Relaxed crystal structures

TiMoSi4 (P4/mmm), relaxed in PBEsol:
{"group": "P4/mmm", "cell": {"a": 3.177, "c": 8.054}, "sites": [["Ti", "1a", 0, 0, 0], ["Mo", "1d", 0.5, 0.5, 0.5], ["Si", "2h", 0.5, 0.5, 0.1724], ["Si", "2g", 0, 0, 0.3362]]}

TiCu3Si (P4/nmm), relaxed in r2SCAN:
{"group": "P4/nmm", "origin": 2, "cell": {"a": 3.577, "c": 10.024}, "sites": [["Ti", "2c", 0.25, 0.25, 0.4052], ["Si", "2c", 0.25, 0.25, 0.6594], ["Cu", "4f", 0.75, 0.25, 0.1807], ["Cu", "2c", 0.25, 0.25, 0.001]]}

TiCu4Si (Cmcm), relaxed in r2SCAN:
{"group": "Cmcm", "cell": {"a": 3.581, "b": 23.545, "c": 3.585}, "sites": [["Ti", "4c", 0, 0.2909, 0.25], ["Si", "4c", 0, 0.1826, 0.25], ["Cu", "4c", 0, 0.0375, 0.25], ["Cu", "4c", 0, 0.462, 0.25], ["Cu", "4c", 0, 0.6142, 0.25], ["Cu", "4c", 0, 0.8854, 0.25]]}

TiCu3Si2 (P4/nmm), relaxed in r2SCAN:
{"group": "P4/nmm", "origin": 2, "cell": {"a": 3.573, "c": 12.078}, "sites": [["Ti", "2c", 0.25, 0.25, 0.3363], ["Si", "2c", 0.25, 0.25, 0.7179], ["Si", "2b", 0.75, 0.25, 0.5], ["Cu", "4f", 0.75, 0.25, 0.1494], ["Cu", "2c", 0.25, 0.25, 0.0014]]}

Ti2SiN (R-3m), relaxed in r2SCAN:
{"group": "R-3m", "cell": {"a": 2.98, "c": 19.498}, "sites": [["Ti", "6c", 0, 0, 0.2739], ["Si", "3b", 0, 0, 0.5], ["N", "3a", 0, 0, 0]]}

TiZn3Si (P4/nmm), relaxed in r2SCAN:
{"group": "P4/nmm", "origin": 2, "cell": {"a": 3.696, "c": 10.523}, "sites": [["Ti", "2c", 0.25, 0.25, 0.4029], ["Si", "2c", 0.25, 0.25, 0.6407], ["Zn", "4f", 0.75, 0.25, 0.189], ["Zn", "2c", 0.25, 0.25, 0.0029]]}
